Relaxed structures: Ge5Te6

One point defect at a time was put into Ge5Te6: Ge vacancy (site 1 of 3); Te vacancy (site 2 of 3); H interstitial. The perfect cell has 33 atoms. Its lattice was held, and the atoms relaxed.

Ge5Te6 (C2/m), relaxed in rVV10:
{"group": "C2/m", "cell": {"a": 7.417, "b": 4.217, "c": 20.755, "beta": 99.67}, "sites": [["Ge", "2a", 0, 0, 0], ["Ge", "4i", 0.0456, 0.5, 0.8214], ["Ge", "4i", 0.0881, 0, 0.639], ["Te", "4i", 0.1044, 0.5, 0.434], ["Te", "4i", 0.1501, 0, 0.2563], ["Te", "4i", 0.2137, 0.5, 0.0843]]}

A neutral Ge vacancy (site 1 of 3) in Ge5Te6 (C2/m), 33-atom cell, relaxed in rVV10:
{"group": "C2/m", "cell": {"a": 7.417, "b": 12.65, "c": 20.755, "beta": 99.67}, "sites": [["Ge", "4g", 0, 0.3289, 0], ["Ge", "4i", 0.0394, 0.5, 0.826], ["Ge", "4i", 0.0899, 0, 0.6432], ["Ge", "8j", 0.0664, 0.1751, 0.8302], ["Ge", "8j", 0.0952, 0.3358, 0.6416], ["Te", "4i", 0.1017, 0.5, 0.4332], ["Te", "4i", 0.1333, 0, 0.2504], ["Te", "4i", 0.2098, 0.5, 0.0831], ["Te", "8j", 0.0994, 0.1679, 0.4311], ["Te", "8j", 0.1439, 0.3326, 0.2529], ["Te", "8j", 0.2081, 0.1614, 0.0811]]}

A neutral Te vacancy (site 2 of 3) in Ge5Te6 (C2/m), 33-atom cell, relaxed in rVV10:
32
Lattice="6.4195 -3.7063 -0.2535 -0.0473 7.3306 0.1267 -2.7958 1.6142 20.5824" pbc="T T T"
Ge 6.368 -3.677 -0.183
Ge 4.189 0.018 -0.004
Ge 2.032 3.694 0.123
Te 2.132 -1.231 1.547
Te 4.256 2.417 1.546
Te -0.013 2.437 1.673
Ge 4.236 -2.446 3.631
Ge 2.039 1.249 3.759
Ge -0.11 4.94 3.886
Te 4.295 -0.05 5.188
Te 0.009 -0.005 5.296
Te 2.143 3.636 5.314
Ge 2.137 -1.234 7.446
Ge 4.11 2.529 7.457
Ge -0.182 2.507 7.584
Te 4.288 -2.476 8.895
Te 2.079 1.205 8.941
Te -0.051 4.928 9.067
Te 3.816 0.25 11.399
Te 1.644 3.901 11.526
Ge 1.664 -0.961 12.958
Ge 3.461 2.467 13.218
Ge -0.453 3.099 13.345
Te 3.568 -2.06 14.731
Te 1.431 1.53 14.873
Te -0.657 5.326 15
Ge 3.567 0.288 16.711
Ge 1.487 4.097 16.837
Ge -0.759 0.438 17.064
Te 1.461 -0.843 18.373
Te 3.56 2.794 18.413
Te -0.687 2.851 18.54

A neutral H interstitial in Ge5Te6 (C2/m), 33-atom cell, relaxed in rVV10:
34
Lattice="6.4195 -3.7063 -0.2535 -0.0473 7.3306 0.1267 -2.7958 1.6142 20.5824" pbc="T T T"
Ge 2.153 3.648 0.003
Te 4.124 2.401 1.788
Te -0.144 2.43 1.894
Te 2.001 6.098 1.887
Ge 2.037 1.323 3.605
Ge 4.17 4.872 3.574
Ge 0.025 5.015 3.61
Te 4.169 -0.001 5.171
Te 1.962 3.654 5.323
Te -0.149 7.296 5.475
Ge 2.244 -0.904 6.977
Ge 3.988 2.58 7.267
Ge -0.273 2.451 7.4
H 0.831 5.463 8.27
Te 1.954 1.255 8.81
Te 4.016 4.907 8.85
Te -0.506 4.762 9.148
Te 3.668 0.234 11.552
Te 1.544 3.913 11.642
Te -0.608 7.611 11.742
Ge 3.796 2.639 13.039
Ge -0.484 2.648 13.164
Ge 1.591 6.289 13.179
Te 1.439 1.566 15.244
Te 3.542 5.216 15.25
Te -0.723 5.249 15.369
Ge 3.716 0.273 16.721
Ge 1.565 3.947 16.841
Ge -0.592 7.638 16.962
Te 3.514 2.802 18.759
Te -0.762 2.825 18.902
Te 1.349 6.475 18.897
Ge 1.539 1.588 20.4
Ge -2.76 1.631 20.578
